Relaxed structures: Ni5InP

One point defect at a time was put into Ni5InP: Ni vacancy (12-fold site); In vacancy. The perfect cell has 28 atoms. Its lattice was held, and the atoms relaxed.

A neutral Ni vacancy (12-fold site) in Ni5InP (P4/mmm), 28-atom cell, relaxed in r2SCAN:
{"group": "I4/mmm", "cell": {"a": 7.304, "c": 12.736}, "sites": [["In", "8h", 0.2392, 0.2392, 0], ["Ni", "2b", 0, 0, 0.5], ["Ni", "4c", 0, 0.5, 0], ["Ni", "16n", 0, 0.2492, 0.3527], ["Ni", "16n", 0, 0.2521, 0.1535], ["P", "4d", 0, 0.5, 0.25], ["P", "4e", 0, 0, 0.2508]]}

A neutral Ni vacancy (12-fold site) in Ni5InP (P4/mmm), 28-atom cell, relaxed in PBEsol:
{"group": "I4/mmm", "cell": {"a": 7.285, "c": 12.675}, "sites": [["In", "8h", 0.2389, 0.2389, 0], ["Ni", "2b", 0, 0, 0.5], ["Ni", "4c", 0, 0.5, 0], ["Ni", "16n", 0, 0.2495, 0.3528], ["Ni", "16n", 0, 0.2518, 0.1535], ["P", "4d", 0, 0.5, 0.25], ["P", "4e", 0, 0, 0.2514]]}

A neutral Ni vacancy (12-fold site) in Ni5InP (P4/mmm), 28-atom cell, relaxed in r2SCAN+rVV10:
{"group": "I4/mmm", "cell": {"a": 7.28, "c": 12.69}, "sites": [["In", "8h", 0.2389, 0.2389, 0], ["Ni", "2b", 0, 0, 0.5], ["Ni", "4c", 0, 0.5, 0], ["Ni", "16n", 0, 0.2494, 0.353], ["Ni", "16n", 0, 0.2519, 0.1534], ["P", "4d", 0, 0.5, 0.25], ["P", "4e", 0, 0, 0.2511]]}

A neutral In vacancy in Ni5InP (P4/mmm), 28-atom cell, relaxed in r2SCAN:
{"group": "I4/mmm", "cell": {"a": 7.304, "c": 12.736}, "sites": [["In", "2a", 0, 0, 0], ["In", "4c", 0, 0.5, 0], ["Ni", "8h", 0.2326, 0.2326, 0.5], ["Ni", "16n", 0, 0.2414, 0.3515], ["Ni", "16n", 0, 0.2526, 0.1501], ["P", "8f", 0.25, 0.25, 0.25]]}

A neutral In vacancy in Ni5InP (P4/mmm), 28-atom cell, relaxed in PBEsol:
{"group": "I4/mmm", "cell": {"a": 7.285, "c": 12.675}, "sites": [["In", "2a", 0, 0, 0], ["In", "4c", 0, 0.5, 0], ["Ni", "8h", 0.2324, 0.2324, 0.5], ["Ni", "16n", 0, 0.2414, 0.3515], ["Ni", "16n", 0, 0.2526, 0.15], ["P", "8f", 0.25, 0.25, 0.25]]}

A neutral In vacancy in Ni5InP (P4/mmm), 28-atom cell, relaxed in r2SCAN+rVV10:
{"group": "I4/mmm", "cell": {"a": 7.28, "c": 12.69}, "sites": [["In", "2a", 0, 0, 0], ["In", "4c", 0, 0.5, 0], ["Ni", "8h", 0.2326, 0.2326, 0.5], ["Ni", "16n", 0, 0.2411, 0.3518], ["Ni", "16n", 0, 0.2527, 0.1499], ["P", "8f", 0.25, 0.25, 0.25]]}
